Relaxed surfaces of BaNb2O6 (P4)

Miller indices refer to the conventional cell with roughly a = 12.6 Å, c = 4.0 Å. A slab's termination, or an adsorbate's site, needn't be the most stable one. Unless it was free, the lattice is the bulk crystal's, which may come from another functional.

A (001) slab (15 Ba, 30 Nb and 90 O atoms), relaxed in r2SCAN with the first 45 atoms held:
135
Lattice="12.5525 0 0 0 12.5525 0 0 0 26.0672" pbc="T T F"
O 6.258 1.945 11.938
O 5.357 4.4 11.938
O 8.152 5.357 11.938
O 1.945 6.295 11.938
O 10.607 6.258 11.938
O 4.4 7.196 11.938
O 7.196 8.152 11.938
O 6.295 10.607 11.938
O 4.309 0.14 11.954
O 1.74 0.904 11.973
O 11.649 1.74 11.973
O 8.995 2.719 11.988
O 2.719 3.557 11.988
O 12.412 4.309 11.954
O 0.14 8.244 11.954
O 9.833 8.995 11.988
O 3.557 9.833 11.988
O 0.904 10.813 11.973
O 10.813 11.649 11.973
O 8.244 12.412 11.954
Nb 9.845 0.999 12.13
Nb 0.999 2.708 12.13
Nb 11.554 9.845 12.13
Nb 2.708 11.554 12.13
Nb 6.276 0 12.161
Nb 7.139 3.696 12.158
Nb 3.696 5.414 12.158
Nb 0 6.276 12.161
Nb 8.856 7.139 12.158
Nb 5.414 8.856 12.158
O 6.276 0 13.992
O 9.919 0.937 13.992
O 0.937 2.633 13.992
O 7.247 3.655 13.976
O 3.655 5.306 13.976
O 0 6.276 13.992
O 8.898 7.247 13.976
O 5.306 8.898 13.976
O 11.615 9.919 13.992
O 2.633 11.615 13.992
Ba 0 0 14.074
Ba 4.195 2.227 14.13
Ba 10.326 4.195 14.13
Ba 2.227 8.357 14.13
Ba 8.357 10.326 14.13
O 8.205 0.016 7.666
O 0.016 4.348 7.666
O 12.537 8.205 7.666
O 4.348 12.537 7.666
O 6.289 1.95 7.771
O 5.362 4.472 7.805
O 8.08 5.362 7.805
O 1.95 6.264 7.771
O 10.603 6.289 7.771
O 4.472 7.19 7.805
O 7.19 8.08 7.805
O 6.264 10.603 7.771
O 1.769 0.925 7.883
O 11.627 1.769 7.883
O 8.912 2.659 7.888
O 2.659 3.641 7.888
O 9.894 8.912 7.888
O 3.641 9.894 7.888
O 0.925 10.783 7.883
O 10.783 11.627 7.883
Nb 6.276 0 8.068
Nb 9.865 0.989 8.103
Nb 0.989 2.688 8.103
Nb 0 6.276 8.068
Nb 11.564 9.865 8.103
Nb 2.688 11.564 8.103
Nb 7.145 3.683 8.152
Nb 3.683 5.408 8.152
Nb 8.87 7.145 8.152
Nb 5.408 8.87 8.152
O 6.276 0 9.868
O 9.89 0.906 9.911
O 0.906 2.663 9.911
O 7.2 3.649 9.93
O 3.649 5.353 9.93
O 0 6.276 9.868
O 8.904 7.2 9.93
O 5.353 8.904 9.93
O 11.647 9.89 9.911
O 2.663 11.647 9.911
Ba 0 0 10.007
Ba 4.188 2.204 9.983
Ba 10.348 4.188 9.983
Ba 2.204 8.365 9.983
Ba 8.365 10.348 9.983
O 6.233 1.947 16.012
O 5.348 4.367 16.01
O 8.185 5.348 16.01
O 10.606 6.233 16.012
O 1.947 6.32 16.012
O 4.367 7.205 16.01
O 7.205 8.185 16.01
O 6.32 10.606 16.012
O 4.296 0.148 16.095
O 1.717 0.854 16.056
O 11.699 1.717 16.056
O 9.036 2.753 16.102
O 2.753 3.517 16.102
O 12.404 4.296 16.095
O 0.148 8.256 16.095
O 9.799 9.036 16.102
O 3.517 9.799 16.102
O 0.854 10.836 16.056
O 10.836 11.699 16.056
O 8.256 12.404 16.095
Nb 7.204 3.689 16.218
Nb 3.689 5.349 16.218
Nb 8.863 7.204 16.218
Nb 5.349 8.863 16.218
Nb 6.276 0 16.302
Nb 9.881 0.953 16.314
Nb 0.953 2.672 16.314
Nb 0 6.276 16.302
Nb 11.6 9.881 16.314
Nb 2.672 11.6 16.314
Ba 4.51 2.482 18.013
O 7.171 3.652 18.014
Ba 10.071 4.51 18.013
O 3.652 5.382 18.014
O 8.9 7.171 18.014
Ba 2.482 8.042 18.013
O 5.382 8.9 18.014
Ba 8.042 10.071 18.013
O 6.276 0 18.093
O 10.042 0.963 18.105
O 0.963 2.51 18.105
O 0 6.276 18.093
O 11.589 10.042 18.105
O 2.51 11.589 18.105
Ba 0 0 18.257

A (100) slab (10 Ba, 20 Nb and 60 O atoms), relaxed in r2SCAN with the first 32 atoms held:
90
Lattice="8.0753 0 0 0 12.5525 0 0 0 28.3525" pbc="T T F"
Ba 2.027 10.326 12.095
Ba 6.064 10.326 12.095
O 3.889 12.412 12.209
O 7.927 12.412 12.209
O 3.873 5.357 12.3
O 7.911 5.357 12.3
O 1.873 3.655 13.206
O 5.911 3.655 13.206
Nb 0.055 3.696 13.314
Nb 4.093 3.696 13.314
O 3.873 8.152 13.257
O 7.911 8.152 13.257
Nb 0.058 0 14.176
O 1.889 0 14.176
Nb 4.096 0 14.176
O 5.927 0 14.176
O 3.872 1.945 14.195
O 7.91 1.945 14.195
O 3.872 10.607 14.158
O 7.91 10.607 14.158
Nb 0.055 8.856 15.039
Nb 4.093 8.856 15.039
O 3.873 4.4 15.096
O 7.911 4.4 15.096
O 1.873 8.898 15.147
O 5.911 8.898 15.147
O 3.889 0.14 16.144
O 7.927 0.14 16.144
O 3.873 7.196 16.052
O 7.911 7.196 16.052
Ba 2.027 2.227 16.257
Ba 6.064 2.227 16.257
O 7.769 7.36 7.183
O 0.395 4.345 7.906
O 5.714 4.907 7.901
Ba 1.931 12.242 7.922
O 0.081 10.394 7.953
Ba 6.051 2.417 8.083
Nb 7.322 5.736 8.07
O 1.956 8.438 8.55
O 3.699 10.576 8.501
O 5.766 8.606 8.616
Nb 0.105 8.736 8.593
O 7.984 1.032 8.858
O 3.805 1.395 8.863
Nb 3.996 8.849 9.001
O 7.876 6.383 9.757
O 3.819 6.811 9.792
Ba 2.055 4.687 10.175
O 1.91 0.464 10.544
O 8.005 8.98 10.548
O 5.919 1.036 10.605
Nb 0.099 1.073 10.699
Nb 4.04 1.14 10.696
O 4.001 9.188 10.867
O 0.149 2.798 11.293
O 3.744 2.798 11.42
Nb -0.001 7.143 11.637
Nb 4.156 7.111 11.608
O 1.834 7.184 11.584
O 5.968 7.337 11.621
O 1.93 5.215 16.731
Nb 0.119 5.441 16.744
Nb 4.037 5.409 16.716
O 5.872 5.369 16.768
O 7.782 9.754 16.933
O 4.186 9.755 17.06
O 8.039 3.364 17.486
Nb 0.002 11.412 17.656
O 1.881 11.517 17.748
Nb 4.137 11.48 17.654
O 3.967 3.573 17.804
O 5.947 12.089 17.809
Ba 6.092 7.865 18.178
O 7.857 5.742 18.56
O 3.838 6.17 18.595
Nb 8.033 3.703 19.351
O 7.843 11.157 19.49
O 3.947 11.52 19.495
O 1.728 3.946 19.737
Nb 4.143 3.816 19.76
O 5.993 4.115 19.803
O 7.736 1.976 19.852
Nb 3.285 6.817 20.283
Ba 2.013 10.136 20.269
Ba 5.968 0.31 20.431
O 4.119 2.159 20.4
O 4.432 8.208 20.446
O 1.676 7.646 20.451
O 3.731 5.193 21.169

A (110) slab (10 Ba, 20 Nb and 60 O atoms), relaxed in r2SCAN with the first 45 atoms held:
90
Lattice="4.0376 0 0 0 17.7519 0 0 0 33.5507" pbc="T T F"
Ba 2.027 16.36 12.826
O 3.922 0.592 12.929
Nb 0.058 4.438 12.929
O 1.889 4.438 12.929
O 3.922 8.284 12.929
Nb 0.058 13.314 12.929
O 1.889 13.314 12.929
Ba 2.027 10.268 13.032
O 3.889 14.805 14.221
O 3.872 5.8 14.318
O 3.872 11.925 14.291
O 3.889 3.146 14.42
Nb 0.027 1.209 14.746
O 1.889 1.199 14.842
O 1.873 7.709 14.827
Nb 0.055 7.661 14.933
O 3.873 9.552 15.39
O 3.907 17.161 15.498
Ba 2.027 4.541 15.975
Nb 0.055 11.31 16.152
O 1.873 11.416 16.2
Nb 0.027 15.131 16.158
O 1.889 15.227 16.168
O 3.873 6.899 16.691
O 3.907 1.869 16.776
O 3.922 13.314 16.775
Ba 1.971 0 17.367
O 3.922 4.438 17.959
O 3.873 10.853 18.043
O 3.907 15.883 17.958
O 1.873 6.336 18.534
O 1.889 2.525 18.566
Nb 0.027 2.621 18.576
Nb 0.055 6.442 18.582
Ba 2.027 13.211 18.759
O 3.907 0.591 19.236
O 3.873 8.2 19.344
Nb 0.055 10.091 19.801
O 1.873 10.043 19.907
O 1.889 16.553 19.892
Nb 0.027 16.543 19.988
O 3.889 14.606 20.314
O 3.872 5.827 20.443
O 3.872 11.952 20.416
O 3.889 2.947 20.513
O 3.892 10.615 7.981
Ba 1.933 8.919 8.434
O 3.903 7.219 9.111
O 3.949 2.311 9.217
O 3.849 13.423 9.159
O 1.856 15.328 9.549
Nb 4.007 11.487 9.576
O 1.838 11.357 9.749
Nb 0.052 15.203 9.794
Ba 2.004 4.084 10.093
O 3.829 17.133 10.094
O 3.854 9.593 10.475
Nb 4.034 1.238 10.667
O 1.869 1.211 10.914
Nb 4.009 7.667 10.938
O 1.872 7.765 10.973
O 3.884 5.707 11.445
O 3.847 11.993 11.648
O 3.978 14.898 11.632
O 3.877 3.037 11.653
Ba 1.975 7.506 21.43
Ba 1.974 1.267 21.649
Nb 0.043 4.431 21.698
O 1.893 4.455 21.827
O 3.918 9.355 21.831
Nb 4.033 13.346 21.82
O 3.92 17.251 21.814
O 1.853 13.254 21.911
O 3.935 6.099 23.023
O 3.872 14.761 23.073
O 3.919 3.062 23.18
O 3.859 11.989 23.533
Nb 0.001 10.051 23.555
O 1.834 10.068 23.698
O 1.842 16.718 23.742
Nb 3.98 16.76 23.977
O 3.807 0.815 24.623
Ba 1.918 14 24.617
O 3.812 8.461 24.677
Nb 4.024 6.489 24.819
Nb 4.009 2.777 24.995
O 1.792 6.571 25.093
O 1.762 2.653 25.352
O 3.9 15.671 25.429
O 3.794 4.648 25.498
